Relaxed surfaces of PtTe (R-3m)

Miller indices refer to the conventional cell with roughly a = 4.0 Å, c = 20.0 Å. A slab's termination, or an adsorbate's site, needn't be the most stable one. Unless it was free, the lattice is the bulk crystal's, which may come from another functional.

A (0001) slab (4 Pt and 4 Te atoms), relaxed in r2SCAN+rVV10:
8
Lattice="3.9643 0 0 -1.9821 3.4331 0 0 0 24.9446" pbc="T T F"
Te 0 0 7.133
Pt 0 2.289 8.371
Pt 1.982 1.144 9.846
Te 0 0 11.099
Te 0 2.289 13.846
Pt 1.982 1.144 15.099
Pt 0 0 16.574
Te 0 2.289 17.811
